Relaxed crystal structures

DyHg7 (I4/mmm), relaxed in r2SCAN:
{"group": "I4/mmm", "cell": {"a": 4.575, "c": 18.198}, "sites": [["Dy", "2a", 0, 0, 0], ["Hg", "2b", 0, 0, 0.5], ["Hg", "4e", 0, 0, 0.2506], ["Hg", "8g", 0, 0.5, 0.1249]]}

DyHg (Pm-3m), relaxed in r2SCAN:
{"group": "Pm-3m", "cell": {"a": 3.69}, "sites": [["Dy", "1a", 0, 0, 0], ["Hg", "1b", 0.5, 0.5, 0.5]]}

DyScHg2 (Fm-3m), relaxed in r2SCAN:
{"group": "Fm-3m", "cell": {"a": 7.197}, "sites": [["Dy", "4a", 0, 0, 0], ["Sc", "4b", 0.5, 0.5, 0.5], ["Hg", "8c", 0.25, 0.25, 0.25]]}

DyLu3Hg4 (Im-3m), relaxed in r2SCAN:
{"group": "Im-3m", "cell": {"a": 7.284}, "sites": [["Dy", "2a", 0, 0, 0], ["Lu", "6b", 0, 0.5, 0.5], ["Hg", "8c", 0.25, 0.25, 0.25]]}

DyTm3Hg4 (Im-3m), relaxed in r2SCAN:
{"group": "Im-3m", "cell": {"a": 7.303}, "sites": [["Dy", "2a", 0, 0, 0], ["Tm", "6b", 0, 0.5, 0.5], ["Hg", "8c", 0.25, 0.25, 0.25]]}

DyHfHg2 (Fm-3m), relaxed in r2SCAN:
{"group": "Fm-3m", "cell": {"a": 7.148}, "sites": [["Dy", "4a", 0, 0, 0], ["Hf", "4b", 0.5, 0.5, 0.5], ["Hg", "8c", 0.25, 0.25, 0.25]]}

DyHf4Hg5 (Cmmm), relaxed in r2SCAN:
{"group": "Cmmm", "cell": {"a": 4.602, "b": 20.777, "c": 4.605}, "sites": [["Dy", "2a", 0, 0, 0], ["Hg", "2c", 0.5, 0, 0.5], ["Hg", "4i", 0, 0.3953, 0], ["Hg", "4j", 0, 0.1042, 0.5], ["Hf", "4i", 0, 0.2016, 0], ["Hf", "4j", 0, 0.2985, 0.5]]}

DyTa4Hg5 (Cmmm), relaxed in r2SCAN:
{"group": "Cmmm", "cell": {"a": 4.902, "b": 17.079, "c": 4.909}, "sites": [["Dy", "2a", 0, 0, 0], ["Hg", "2c", 0.5, 0, 0.5], ["Hg", "4i", 0, 0.3899, 0], ["Hg", "4j", 0, 0.1118, 0.5], ["Ta", "4i", 0, 0.2155, 0], ["Ta", "4j", 0, 0.2909, 0.5]]}

Ta2Hg (I4/mmm), relaxed in r2SCAN:
{"group": "I4/mmm", "cell": {"a": 3.452, "c": 9.43}, "sites": [["Hg", "2a", 0, 0, 0], ["Ta", "4e", 0, 0, 0.3237]]}

DyHg2 (P6/mmm), relaxed in r2SCAN:
{"group": "P6/mmm", "cell": {"a": 4.859, "c": 3.46}, "sites": [["Dy", "1a", 0, 0, 0], ["Hg", "2d", "1/3", "2/3", 0.5]]}

DyZrHg2 (Fm-3m), relaxed in r2SCAN:
{"group": "Fm-3m", "cell": {"a": 7.196}, "sites": [["Dy", "4a", 0, 0, 0], ["Zr", "4b", 0.5, 0.5, 0.5], ["Hg", "8c", 0.25, 0.25, 0.25]]}

DyLu3Hg4 (Im-3m), relaxed in PBEsol:
{"group": "Im-3m", "cell": {"a": 7.214}, "sites": [["Dy", "2a", 0, 0, 0], ["Lu", "6b", 0, 0.5, 0.5], ["Hg", "8c", 0.25, 0.25, 0.25]]}
